Relaxed structures from a DFT study of these cases:
- pentakis(dimethylamido)tantalum adsorbed on amorphous HfO2 with 6.7 OH per nm²
- the reaction O-H* + Ta(NMe2)5 → O-Ta(NMe2)4* + HNMe2 (Ta(NMe2)5 = pentakis(dimethylamido)tantalum) on amorphous HfO2 with 6.7 OH per nm²
- the reaction Ta(NMe2)5 → Ta(NMe2)4* + NMe2* (with one of the surface's OH pulled off it and onto the Ta, so that the unit has no bond to the surface; Ta(NMe2)5 = pentakis(dimethylamido)tantalum) on amorphous HfO2 with 6.7 OH per nm²

They can include metastable forms and reference structures, such as a clean host or a free molecule. Learned potentials proposed many of the starting structures, and made any amorphous part.

A slab (C10H44Hf28N5O63Ta), relaxed in r2SCAN+rVV10 with the first 49 atoms held:
151
Lattice="11.0452 0 0 -0.3012 10.8186 0 0 0 35" pbc="T T F"
H 3.936 6.808 6
O 4.146 7.474 6.655
H 0.503 1.544 7.021
H 2.618 3.776 7.006
O 1.034 0.885 7.479
O 1.971 3.436 7.627
H 6.892 8.544 7.691
O 1.544 9.102 7.87
O 9.528 8.735 8.066
Hf 3.057 7.979 8.209
H 4.377 10.627 8.22
O 2.018 6.307 8.3
O 4.565 9.685 8.312
O 6.901 8.256 8.61
Hf -0.088 9.996 8.558
O 10.165 4.413 8.75
Hf 2.333 1.742 8.914
O 4.261 1.958 8.916
Hf 1.026 4.792 8.981
H 6.879 6.044 8.958
O 9.872 0.572 9.287
O 6.962 5.309 9.578
O 7.57 2.533 9.751
Hf 8.725 8.243 9.782
O 1.72 0.124 9.932
Hf 5.617 9.168 10.042
O 1.548 3.061 10.13
Hf 8.717 4.309 10.109
O 3.958 7.954 10.117
Hf 5.618 2.347 10.356
O 9.403 6.454 10.39
O 10.53 9.066 10.431
O 5.564 0.263 10.567
Hf 8.797 1.012 10.78
O 7.66 9.826 10.836
O 0.983 5.385 10.872
O 5.046 4.194 10.951
O 6.887 7.56 10.973
O 9.74 2.813 11.216
Hf 6.206 5.764 11.69
O 1.466 8.172 11.661
Hf 0.732 10.249 11.7
Hf -0.152 6.857 11.828
Hf 0.517 3.438 11.92
O 7.726 4.499 11.956
O 4.279 2.08 12.061
O 6.846 1.814 12.203
Hf 3.387 7.977 12.179
O 5.192 9.052 12.168
O 9.96 0.163 12.261
O 0.982 1.481 12.343
O 4.173 6.113 12.332
O 2.795 10.176 12.547
Hf 5.154 0.301 12.638
O 10.3 5.038 12.598
Hf 7.389 8.702 12.739
Hf 4.024 4 12.769
O 9.411 8.089 12.791
O 2.085 3.881 13.167
O 6.735 6.889 13.461
O 6.694 10.46 13.48
Hf 7.483 3.126 13.603
O 5.775 4.25 13.601
O 0.452 9.907 13.731
O 0.395 6.869 13.926
Hf 10.791 1.066 13.994
O 8.861 1.727 14.249
O -0.072 3.158 14.242
O 3.014 8.109 14.246
O 4.427 0.148 14.529
Hf 10.23 5.157 14.584
O 8.284 4.707 14.793
Hf 10.161 8.599 14.754
O 7.947 8.769 14.828
Hf 2.251 10.088 14.763
H 5.805 4.866 14.906
O 3.204 5.204 15.033
Hf 7.912 0.131 15.136
O 1.567 1.228 15.08
O 6.554 1.861 15.067
Hf 1.864 3.333 15.171
O 3.897 2.855 15.273
Hf 7.414 6.701 15.359
Hf 1.934 6.802 15.39
O 9.63 10.523 15.398
O 9.457 6.845 15.623
O 0.744 5.048 15.842
O 5.893 5.31 15.826
O 0.993 8.622 15.869
Hf 4.927 1.341 16.084
H 9.155 2.865 16.709
O 3.11 10.7 16.715
O 6.218 10.663 16.667
Hf 4.215 4.674 16.81
O 6.577 7.68 16.907
H 6.115 9.723 16.923
O 2.961 6.448 17.194
H 7.862 1.823 17.342
O 2.385 3.567 17.256
H 2.495 10.78 17.449
C 8.454 2.731 17.546
H 7.76 3.574 17.526
H 5.991 7.153 17.476
O 5.13 2.836 17.571
H 1.715 4.119 17.676
H 10.918 1.816 17.925
H 3.182 6.938 17.99
H 9.348 5.298 18.105
H 8.311 6.739 18.208
H 5.75 2.865 18.327
H 9.71 0.617 18.377
O 5.01 5.563 18.447
C 10.164 1.572 18.689
N 9.167 2.617 18.798
C 8.929 6.042 18.783
H 5.799 5.197 18.863
H 9.762 6.621 19.207
H 5.698 0.82 19.28
H 7.465 0.735 19.358
H 0.038 4.49 19.445
H 10.667 1.416 19.642
N 8.13 5.415 19.832
C 6.577 1.087 19.885
H 1.077 3.158 19.977
H 6.771 7.019 19.969
N 6.646 2.52 20.122
H 4.553 2.835 20.059
C 0.402 3.956 20.324
Ta 8.434 3.552 20.435
C 7.428 6.425 20.616
C 5.404 2.982 20.738
H 6.486 0.514 20.822
H 1.008 4.654 20.919
H 5.457 4.046 20.973
N 10.344 3.439 21.116
H 8.137 7.114 21.097
H 6.82 5.962 21.392
H 5.173 2.443 21.665
H 0.44 1.858 21.929
C 10.859 2.705 22.25
N 7.907 3.559 22.397
H 6.949 1.702 22.597
H 9.037 5.32 22.666
H 10.047 2.307 22.857
H 0.448 3.34 22.886
C 7.295 2.533 23.209
C 8.486 4.582 23.252
H 6.438 2.923 23.777
H 7.696 5.108 23.807
H 8.007 2.133 23.949
H 9.179 4.158 23.992

A slab (C10H44Hf28N5O63Ta), relaxed in r2SCAN+rVV10 with the first 49 atoms held:
151
Lattice="11.0452 0 0 -0.3012 10.8186 0 0 0 35" pbc="T T F"
H 3.936 6.808 6
O 4.146 7.474 6.655
H 0.503 1.544 7.021
H 2.618 3.776 7.006
O 1.034 0.885 7.479
O 1.971 3.436 7.627
H 6.892 8.544 7.691
O 1.544 9.102 7.87
O 9.528 8.735 8.066
Hf 3.057 7.979 8.209
H 4.377 10.627 8.22
O 2.018 6.307 8.3
O 4.565 9.685 8.312
O 6.901 8.256 8.61
Hf -0.088 9.996 8.558
O 10.165 4.413 8.75
Hf 2.333 1.742 8.914
O 4.261 1.958 8.916
Hf 1.026 4.792 8.981
H 6.879 6.044 8.958
O 9.872 0.572 9.287
O 6.962 5.309 9.578
O 7.57 2.533 9.751
Hf 8.725 8.243 9.782
O 1.72 0.124 9.932
Hf 5.617 9.168 10.042
O 1.548 3.061 10.13
Hf 8.717 4.309 10.109
O 3.958 7.954 10.117
Hf 5.618 2.347 10.356
O 9.403 6.454 10.39
O 10.53 9.066 10.431
O 5.564 0.263 10.567
Hf 8.797 1.012 10.78
O 7.66 9.826 10.836
O 0.983 5.385 10.872
O 5.046 4.194 10.951
O 6.887 7.56 10.973
O 9.74 2.813 11.216
Hf 6.206 5.764 11.69
O 1.466 8.172 11.661
Hf 0.732 10.249 11.7
Hf -0.152 6.857 11.828
Hf 0.517 3.438 11.92
O 7.726 4.499 11.956
O 4.279 2.08 12.061
O 6.846 1.814 12.203
Hf 3.387 7.977 12.179
O 5.192 9.052 12.168
O 9.957 0.16 12.263
O 0.981 1.477 12.339
O 4.175 6.113 12.334
O 2.796 10.176 12.548
Hf 5.154 0.3 12.639
O 10.296 5.039 12.598
Hf 7.39 8.7 12.74
Hf 4.029 3.997 12.774
O 9.415 8.093 12.788
O 2.088 3.881 13.155
O 6.75 6.886 13.468
O 6.693 10.459 13.483
Hf 7.476 3.129 13.614
O 5.775 4.265 13.619
O 0.456 9.902 13.731
O 0.398 6.867 13.916
Hf 10.787 1.06 13.988
O -0.073 3.152 14.222
O 3.022 8.107 14.241
O 8.862 1.73 14.257
O 4.428 0.153 14.529
Hf 10.221 5.152 14.583
Hf 10.164 8.599 14.75
O 8.275 4.705 14.811
O 7.954 8.769 14.821
Hf 2.257 10.088 14.761
H 5.769 4.94 14.911
O 3.2 5.189 15.02
Hf 7.915 0.132 15.135
O 1.568 1.221 15.07
O 6.564 1.863 15.079
Hf 1.851 3.316 15.148
O 3.896 2.856 15.257
Hf 7.427 6.708 15.375
Hf 1.933 6.796 15.36
O 9.632 10.522 15.394
O 9.467 6.845 15.612
O 0.745 5.045 15.82
O 5.842 5.38 15.839
O 1.002 8.607 15.868
Hf 4.942 1.33 16.103
O 3.116 10.69 16.713
O 6.24 10.685 16.687
Hf 4.19 4.599 16.765
O 6.659 7.768 16.914
H 6.163 9.747 16.957
O 2.345 3.558 17.234
O 3.007 6.456 17.168
O 5.089 2.825 17.531
H 2.512 10.766 17.457
H 1.671 4.121 17.632
H 6.206 7.271 17.601
H 7.146 4.317 17.71
H 8.238 5.73 17.77
H 2.889 6.93 17.994
H 8.843 4.132 18.174
C 7.955 4.781 18.268
H 5.467 2.868 18.489
O 4.941 5.216 18.622
H 7.204 1.372 18.835
H 4.766 6.128 18.882
H 4.974 0.845 19.443
N 7.611 5.006 19.649
H 2.83 5.356 19.643
H 7.136 7.406 19.695
C 7.227 1.939 19.777
H 8.053 2.645 19.75
H 5.737 8.497 19.795
H 9.245 6.337 19.852
N 5.961 2.633 20.014
C 4.93 1.62 20.226
H 3.94 2.072 20.206
H 2.046 3.872 20.199
H 9.565 4.687 20.402
C 8.791 5.471 20.359
C 6.369 7.792 20.363
C 2.641 4.742 20.522
H 7.429 1.207 20.572
Ta 5.836 4.682 20.637
N 5.581 6.714 20.934
H 6.86 8.395 21.145
H 5.061 1.097 21.185
N 3.871 4.345 21.166
H 2.003 5.32 21.21
H 3.867 7.942 21.192
H 8.552 5.768 21.379
C 4.546 7.296 21.772
H 2.855 2.766 22.153
H 6.69 2.27 22.316
H 3.957 6.519 22.256
C 3.527 3.611 22.372
N 6.622 4.371 22.448
H 4.983 7.938 22.553
H 4.412 3.216 22.866
C 6.993 3.072 22.983
H 6.731 6.384 23.043
H 8.08 3.006 23.136
H 2.995 4.257 23.088
C 6.929 5.391 23.437
H 7.985 5.335 23.737
H 6.521 2.905 23.962
H 6.33 5.245 24.348

A slab (C10H44Hf28N5O63Ta), relaxed in r2SCAN+rVV10 with the first 49 atoms held:
151
Lattice="11.0452 0 0 -0.3012 10.8186 0 0 0 35" pbc="T T F"
H 3.936 6.808 6
O 4.146 7.474 6.655
H 0.503 1.544 7.021
H 2.618 3.776 7.006
O 1.034 0.885 7.479
O 1.971 3.436 7.627
H 6.892 8.544 7.691
O 1.544 9.102 7.87
O 9.528 8.735 8.066
Hf 3.057 7.979 8.209
H 4.377 10.627 8.22
O 2.018 6.307 8.3
O 4.565 9.685 8.312
O 6.901 8.256 8.61
Hf -0.088 9.996 8.558
O 10.165 4.413 8.75
Hf 2.333 1.742 8.914
O 4.261 1.958 8.916
Hf 1.026 4.792 8.981
H 6.879 6.044 8.958
O 9.872 0.572 9.287
O 6.962 5.309 9.578
O 7.57 2.533 9.751
Hf 8.725 8.243 9.782
O 1.72 0.124 9.932
Hf 5.617 9.168 10.042
O 1.548 3.061 10.13
Hf 8.717 4.309 10.109
O 3.958 7.954 10.117
Hf 5.618 2.347 10.356
O 9.403 6.454 10.39
O 10.53 9.066 10.431
O 5.564 0.263 10.567
Hf 8.797 1.012 10.78
O 7.66 9.826 10.836
O 0.983 5.385 10.872
O 5.046 4.194 10.951
O 6.887 7.56 10.973
O 9.74 2.813 11.216
Hf 6.206 5.764 11.69
O 1.466 8.172 11.661
Hf 0.732 10.249 11.7
Hf -0.152 6.857 11.828
Hf 0.517 3.438 11.92
O 7.726 4.499 11.956
O 4.279 2.08 12.061
O 6.846 1.814 12.203
Hf 3.387 7.977 12.179
O 5.192 9.052 12.168
O 9.951 0.176 12.257
O 0.984 1.482 12.339
O 4.178 6.12 12.339
Hf 5.171 0.305 12.646
O 10.278 5.042 12.577
O 2.787 10.189 12.551
Hf 4.035 3.982 12.802
O 9.401 8.108 12.819
Hf 7.378 8.681 12.758
O 2.078 3.938 13.148
O 6.78 6.864 13.468
O 6.715 10.45 13.502
Hf 7.471 3.133 13.598
O 5.795 4.298 13.607
O 0.441 9.909 13.719
O 0.405 6.854 13.897
Hf 10.759 1.068 13.976
O -0.082 3.159 14.181
O 3.02 8.116 14.243
O 8.842 1.744 14.329
O 4.46 0.058 14.541
Hf 10.242 5.142 14.558
Hf 2.241 10.085 14.744
O 8.283 4.73 14.822
Hf 10.164 8.607 14.756
H 5.722 5.046 14.866
O 7.879 8.718 14.922
O 6.499 1.862 14.978
O 3.216 5.241 15.033
O 1.516 1.234 15.071
O 3.872 2.836 15.06
Hf 1.861 3.315 15.122
Hf 7.871 0.135 15.184
O 9.596 10.502 15.343
Hf 7.506 6.666 15.388
Hf 1.92 6.797 15.35
O 9.525 6.837 15.603
O 0.753 5.019 15.8
O 5.816 5.486 15.788
O 0.997 8.631 15.831
Hf 4.88 1.381 16.016
O 3.301 0.024 16.684
O 6.486 0.033 16.736
Hf 4.184 4.781 16.835
O 2.415 3.55 17.196
O 2.824 6.463 17.214
H 2.615 0.268 17.314
H 9.292 0.552 17.441
O 7.129 7.162 17.408
O 5.068 2.895 17.476
H 6.238 10.201 17.5
H 1.719 4.078 17.606
H 4.967 8.148 17.59
H -0.249 9.991 17.592
H 10.143 5.407 17.698
H 6.378 6.589 17.671
H 8.378 5.222 17.786
H 2.995 6.995 17.994
H 10.667 8.356 18.243
H 4.15 9.582 18.191
H 5.612 3.022 18.257
C 9.001 0.174 18.437
C 9.28 5.372 18.377
O 5.014 5.501 18.427
C 10.409 9.396 18.426
C 4.8 8.752 18.481
N 8.962 9.57 18.546
H 7.963 0.423 18.624
H 9.41 4.483 19.014
N 6.062 9.237 19.024
H 9.625 0.76 19.131
H 5.488 6.029 19.139
N 9.208 6.573 19.186
H 4.247 8.142 19.215
Ta 7.809 8.05 19.34
H -0.114 9.733 19.337
H 5.642 0.376 19.421
H 0.23 6.368 19.554
H 7.494 4.827 19.919
C 5.772 10.328 19.952
C 10.338 6.528 20.11
N 6.489 6.639 20.334
H 6.669 10.661 20.473
C 6.853 5.266 20.678
H 10.434 7.451 20.674
H 5.035 10.043 20.717
H 9.161 10.573 20.703
H 5.953 4.638 20.761
H 10.238 5.69 20.817
H 4.501 6.501 21.079
H 5.232 8.118 21.163
N 8.382 8.668 21.179
C 5.437 7.055 21.256
C 9.086 9.887 21.535
H 7.372 5.189 21.647
H 10.102 9.667 21.897
H 7.886 6.896 22.217
H 5.716 6.862 22.301
C 8.271 7.889 22.404
H 8.568 10.4 22.358
H 9.26 7.787 22.874
H 7.623 8.389 23.136

A slab (C10H44Hf28N5O63Ta), relaxed in r2SCAN+rVV10 with the first 49 atoms held:
151
Lattice="11.0452 0 0 -0.3012 10.8186 0 0 0 35" pbc="T T F"
H 3.936 6.808 6
O 4.146 7.474 6.655
H 0.503 1.544 7.021
H 2.618 3.776 7.006
O 1.034 0.885 7.479
O 1.971 3.436 7.627
H 6.892 8.544 7.691
O 1.544 9.102 7.87
O 9.528 8.735 8.066
Hf 3.057 7.979 8.209
H 4.377 10.627 8.22
O 2.018 6.307 8.3
O 4.565 9.685 8.312
O 6.901 8.256 8.61
Hf -0.088 9.996 8.558
O 10.165 4.413 8.75
Hf 2.333 1.742 8.914
O 4.261 1.958 8.916
Hf 1.026 4.792 8.981
H 6.879 6.044 8.958
O 9.872 0.572 9.287
O 6.962 5.309 9.578
O 7.57 2.533 9.751
Hf 8.725 8.243 9.782
O 1.72 0.124 9.932
Hf 5.617 9.168 10.042
O 1.548 3.061 10.13
Hf 8.717 4.309 10.109
O 3.958 7.954 10.117
Hf 5.618 2.347 10.356
O 9.403 6.454 10.39
O 10.53 9.066 10.431
O 5.564 0.263 10.567
Hf 8.797 1.012 10.78
O 7.66 9.826 10.836
O 0.983 5.385 10.872
O 5.046 4.194 10.951
O 6.887 7.56 10.973
O 9.74 2.813 11.216
Hf 6.206 5.764 11.69
O 1.466 8.172 11.661
Hf 0.732 10.249 11.7
Hf -0.152 6.857 11.828
Hf 0.517 3.438 11.92
O 7.726 4.499 11.956
O 4.279 2.08 12.061
O 6.846 1.814 12.203
Hf 3.387 7.977 12.179
O 5.192 9.052 12.168
O 9.962 0.162 12.259
O 0.982 1.479 12.34
O 4.175 6.113 12.33
O 2.797 10.177 12.548
Hf 5.155 0.301 12.632
O 10.3 5.037 12.598
Hf 7.381 8.695 12.749
Hf 4.028 4.005 12.771
O 9.403 8.089 12.791
O 2.09 3.875 13.157
O 6.729 6.887 13.473
O 6.688 10.458 13.496
Hf 7.481 3.129 13.606
O 5.774 4.243 13.615
O 0.451 9.902 13.728
O 0.387 6.876 13.917
Hf 10.791 1.062 13.987
O 8.86 1.722 14.246
O -0.072 3.153 14.235
O 3.022 8.111 14.239
O 4.429 0.163 14.524
Hf 10.229 5.152 14.582
O 8.276 4.71 14.786
Hf 10.16 8.589 14.75
O 7.946 8.761 14.841
Hf 2.254 10.082 14.756
H 5.799 4.857 14.948
O 3.215 5.198 15.016
Hf 7.918 0.133 15.144
O 1.573 1.218 15.071
O 6.577 1.872 15.11
Hf 1.865 3.322 15.156
O 3.905 2.855 15.291
Hf 7.424 6.687 15.382
Hf 1.937 6.798 15.375
O 9.634 10.522 15.397
O 9.464 6.834 15.628
O 0.77 5.058 15.798
O 5.885 5.297 15.867
O 0.994 8.618 15.86
Hf 4.932 1.327 16.086
H 8.84 3.025 16.7
O 3.145 10.652 16.701
O 6.256 10.703 16.716
Hf 4.178 4.664 16.812
O 6.671 7.627 16.984
H 6.161 9.778 17.012
O 2.35 3.543 17.231
O 2.959 6.457 17.167
H 10.367 2.368 17.334
H 10.105 4.121 17.291
H 0.192 10.79 17.365
C 9.612 3.149 17.474
H 2.587 10.648 17.484
O 5.027 2.791 17.616
H 6.09 7.124 17.574
H 1.654 4.033 17.685
H 9.145 9.701 17.934
H 3.155 6.898 17.997
H 7.267 4.022 18.13
C 0.664 0.196 18.425
H 5.53 2.784 18.435
H 1.231 1.128 18.491
O 4.858 5.509 18.521
N 9.028 3.087 18.797
H 0.969 10.195 18.846
C 8.014 4.099 18.937
H 8.422 5.122 18.866
H 7.243 1.324 18.974
C 9.345 9.918 18.992
N 10.445 0.306 19.133
H 5.533 5.127 19.084
H 1.236 5.014 19.264
H 10.51 4.946 19.388
H 9.874 9.048 19.406
H 8.39 10.017 19.508
H 2.524 3.05 19.796
H 7.517 4.009 19.908
C 0.392 4.657 19.877
C 6.937 1.313 20.02
N 0.449 3.226 20.095
H 6.483 0.334 20.231
Ta 9.941 1.898 20.18
H 6.134 2.058 20.175
C 1.775 2.867 20.579
H 0.469 5.215 20.825
N 8.062 1.56 20.901
H 1.816 1.813 20.856
H 2.069 3.46 21.458
H 9.808 10.254 21.801
N 10.599 1.467 22.056
C 7.578 1.634 22.266
H 6.819 2.424 22.375
C 10.457 0.121 22.576
H 7.099 0.692 22.57
H 0.07 3.388 22.71
H 8.39 1.848 22.955
H 0.074 10.565 22.953
C -0.017 2.372 23.095
H 9.742 0.07 23.412
H 0.958 2.076 23.509
H 10.323 2.39 23.94

A slab (C10H44Hf28N5O63Ta), relaxed in r2SCAN+rVV10 with the first 49 atoms held:
151
Lattice="11.0452 0 0 -0.3012 10.8186 0 0 0 35" pbc="T T F"
H 3.936 6.808 6
O 4.146 7.474 6.655
H 0.503 1.544 7.021
H 2.618 3.776 7.006
O 1.034 0.885 7.479
O 1.971 3.436 7.627
H 6.892 8.544 7.691
O 1.544 9.102 7.87
O 9.528 8.735 8.066
Hf 3.057 7.979 8.209
H 4.377 10.627 8.22
O 2.018 6.307 8.3
O 4.565 9.685 8.312
O 6.901 8.256 8.61
Hf -0.088 9.996 8.558
O 10.165 4.413 8.75
Hf 2.333 1.742 8.914
O 4.261 1.958 8.916
Hf 1.026 4.792 8.981
H 6.879 6.044 8.958
O 9.872 0.572 9.287
O 6.962 5.309 9.578
O 7.57 2.533 9.751
Hf 8.725 8.243 9.782
O 1.72 0.124 9.932
Hf 5.617 9.168 10.042
O 1.548 3.061 10.13
Hf 8.717 4.309 10.109
O 3.958 7.954 10.117
Hf 5.618 2.347 10.356
O 9.403 6.454 10.39
O 10.53 9.066 10.431
O 5.564 0.263 10.567
Hf 8.797 1.012 10.78
O 7.66 9.826 10.836
O 0.983 5.385 10.872
O 5.046 4.194 10.951
O 6.887 7.56 10.973
O 9.74 2.813 11.216
Hf 6.206 5.764 11.69
O 1.466 8.172 11.661
Hf 0.732 10.249 11.7
Hf -0.152 6.857 11.828
Hf 0.517 3.438 11.92
O 7.726 4.499 11.956
O 4.279 2.08 12.061
O 6.846 1.814 12.203
Hf 3.387 7.977 12.179
O 5.192 9.052 12.168
O 9.965 0.161 12.255
O 0.984 1.478 12.336
O 4.172 6.113 12.33
Hf 5.152 0.299 12.634
O 10.293 5.04 12.59
O 2.798 10.18 12.55
Hf 4.025 4.003 12.768
O 9.402 8.091 12.793
Hf 7.379 8.693 12.75
O 2.088 3.874 13.161
O 6.732 6.881 13.471
O 6.688 10.457 13.496
Hf 7.482 3.125 13.608
O 5.774 4.242 13.608
O 0.452 9.902 13.728
O 0.39 6.876 13.912
Hf 10.79 1.062 13.98
O 8.859 1.717 14.24
O -0.071 3.157 14.214
O 3.018 8.113 14.239
O 4.434 0.148 14.535
Hf 10.228 5.153 14.574
Hf 10.155 8.591 14.75
O 8.286 4.693 14.812
O 7.936 8.756 14.845
Hf 2.247 10.091 14.763
H 5.799 4.856 14.923
O 3.2 5.195 15.016
Hf 7.915 0.132 15.146
O 1.574 1.222 15.066
O 6.571 1.871 15.105
Hf 1.856 3.336 15.169
O 3.901 2.862 15.292
Hf 7.425 6.683 15.383
Hf 1.934 6.805 15.365
O 9.629 10.514 15.38
O 9.466 6.833 15.624
O 0.751 5.059 15.807
O 5.884 5.295 15.845
O 0.991 8.619 15.864
Hf 4.925 1.332 16.086
H 10.781 2.059 16.676
O 3.11 10.69 16.716
O 6.248 10.711 16.722
Hf 4.186 4.671 16.8
H 9.047 2.167 17.003
O 6.683 7.597 17
H 6.151 9.789 17.024
O 3.015 6.498 17.14
O 2.36 3.577 17.243
C 10.043 2.441 17.397
H 10.091 3.534 17.402
H 2.505 10.773 17.46
O 5.01 2.791 17.619
H 6.093 7.086 17.575
H 1.686 3.999 17.8
H 10.872 0.013 17.924
H 3.259 6.999 17.922
H 7.394 3.889 18.313
H 0.871 6.255 18.332
H 9.193 0.115 18.453
H 5.453 2.804 18.468
O 4.924 5.525 18.491
H 10.274 5.642 18.552
C 10.217 0.451 18.69
N 10.311 1.895 18.701
H 7.888 2.271 18.848
H 2.05 2.015 19.028
H 5.643 5.153 19.006
C 0.162 5.864 19.068
C 7.669 3.281 19.191
H 1.94 0.334 19.601
H 2.707 5.358 19.599
H 10.486 0.044 19.665
N 0.706 4.669 19.712
H 8.061 5.829 19.77
H -0.029 6.657 19.804
C 2.063 1.384 19.918
H 6.779 3.227 19.85
N 8.781 3.847 19.908
Ta 10.651 3.106 20.283
C 1.996 4.962 20.332
H 3.061 1.463 20.374
C 8.364 5.093 20.531
H 2.429 4.059 20.763
N 1.034 1.768 20.871
H 9.173 5.529 21.117
H 1.89 5.712 21.13
H 7.504 4.943 21.203
H 0.713 10.649 21.703
C 1.082 0.884 22.015
H 8.178 2.705 22.145
N 10.19 3.279 22.244
H 2.028 0.988 22.568
H 0.258 1.088 22.696
H 1.102 3.859 22.754
C 8.94 2.944 22.887
C 0.136 3.674 23.225
H 8.574 3.778 23.505
H 9.047 2.077 23.557
H 10.87 4.594 23.74
H 0.286 2.906 23.999

A slab (C10H44Hf28N5O63Ta), relaxed in r2SCAN+rVV10 with the first 49 atoms held:
151
Lattice="11.0452 0 0 -0.3012 10.8186 0 0 0 35" pbc="T T F"
H 3.936 6.808 6
O 4.146 7.474 6.655
H 0.503 1.544 7.021
H 2.618 3.776 7.006
O 1.034 0.885 7.479
O 1.971 3.436 7.627
H 6.892 8.544 7.691
O 1.544 9.102 7.87
O 9.528 8.735 8.066
Hf 3.057 7.979 8.209
H 4.377 10.627 8.22
O 2.018 6.307 8.3
O 4.565 9.685 8.312
O 6.901 8.256 8.61
Hf -0.088 9.996 8.558
O 10.165 4.413 8.75
Hf 2.333 1.742 8.914
O 4.261 1.958 8.916
Hf 1.026 4.792 8.981
H 6.879 6.044 8.958
O 9.872 0.572 9.287
O 6.962 5.309 9.578
O 7.57 2.533 9.751
Hf 8.725 8.243 9.782
O 1.72 0.124 9.932
Hf 5.617 9.168 10.042
O 1.548 3.061 10.13
Hf 8.717 4.309 10.109
O 3.958 7.954 10.117
Hf 5.618 2.347 10.356
O 9.403 6.454 10.39
O 10.53 9.066 10.431
O 5.564 0.263 10.567
Hf 8.797 1.012 10.78
O 7.66 9.826 10.836
O 0.983 5.385 10.872
O 5.046 4.194 10.951
O 6.887 7.56 10.973
O 9.74 2.813 11.216
Hf 6.206 5.764 11.69
O 1.466 8.172 11.661
Hf 0.732 10.249 11.7
Hf -0.152 6.857 11.828
Hf 0.517 3.438 11.92
O 7.726 4.499 11.956
O 4.279 2.08 12.061
O 6.846 1.814 12.203
Hf 3.387 7.977 12.179
O 5.192 9.052 12.168
O 9.968 0.16 12.253
O 0.984 1.477 12.338
O 4.173 6.113 12.329
Hf 5.152 0.3 12.634
O 10.294 5.038 12.589
O 2.801 10.175 12.55
Hf 7.38 8.696 12.749
Hf 4.022 4.008 12.759
O 9.404 8.091 12.789
O 2.09 3.863 13.167
O 6.73 6.882 13.469
O 6.685 10.457 13.497
Hf 7.478 3.122 13.612
O 5.763 4.229 13.613
O 0.454 9.902 13.729
O 0.392 6.87 13.914
Hf 10.791 1.062 13.985
O 8.856 1.712 14.23
O -0.073 3.155 14.221
O 3.02 8.109 14.242
O 4.423 0.18 14.528
Hf 10.223 5.148 14.572
Hf 10.159 8.59 14.749
O 8.28 4.694 14.801
O 7.939 8.759 14.838
Hf 2.251 10.086 14.759
H 5.79 4.861 14.928
O 3.203 5.19 15.021
Hf 7.917 0.129 15.147
O 1.574 1.222 15.074
O 6.573 1.866 15.118
Hf 1.86 3.328 15.174
O 3.893 2.853 15.357
Hf 7.416 6.689 15.381
Hf 1.934 6.799 15.375
O 9.631 10.513 15.385
O 9.458 6.832 15.612
O 0.746 5.057 15.813
O 5.877 5.304 15.845
O 0.99 8.613 15.862
Hf 4.936 1.313 16.107
O 3.132 10.643 16.705
O 6.234 10.674 16.704
H 10.492 1.919 16.771
Hf 4.189 4.663 16.814
H 8.8 2.44 16.883
O 6.641 7.642 16.963
H 6.144 9.742 16.985
H 10.103 3.598 17.212
O 2.967 6.459 17.17
C 9.798 2.558 17.345
O 2.329 3.615 17.264
H 2.555 10.654 17.474
O 5.054 2.796 17.639
H 1.666 4.21 17.637
H 6.064 7.129 17.55
H 8.35 4.938 17.818
H 10.347 6.26 17.877
H 3.183 6.937 17.974
H 0.938 1.14 18.337
H 9.969 0.121 18.358
H 5.567 2.828 18.448
O 4.935 5.533 18.488
H 8.313 0.717 18.555
N 9.791 2.208 18.737
C 9.347 0.838 18.916
C 8.412 4.889 18.919
H 2.55 1.301 19.041
H 5.67 5.192 19.002
C 10.423 6.136 18.965
H 7.9 3.976 19.234
H 0.432 6.138 19.237
C 1.51 1.002 19.253
H 7.864 5.763 19.304
N 9.783 4.905 19.4
H 9.942 7.015 19.418
H 1.215 10.749 19.509
H 2.641 3.79 19.91
H 9.37 0.552 19.968
H 2.552 5.551 20.014
N 0.969 1.797 20.334
Ta 10.588 3.254 20.289
C 2.362 4.616 20.564
N 0.985 4.501 20.983
H 2.852 1.886 21.318
H 3.046 4.625 21.428
H 0.796 6.572 21.428
C 1.799 1.634 21.516
H 8.304 4.666 21.692
N 9.398 2.875 21.829
H 1.775 0.59 21.858
C 0.629 5.582 21.879
H 7.364 3.264 22.243
H 10.623 5.525 22.166
H 10.245 1 22.262
H 1.45 2.27 22.33
C 8.345 3.758 22.295
H 8.506 1.117 22.587
C 9.46 1.662 22.626
H 1.234 5.538 22.797
H 8.509 4.049 23.342
H 9.665 1.893 23.68
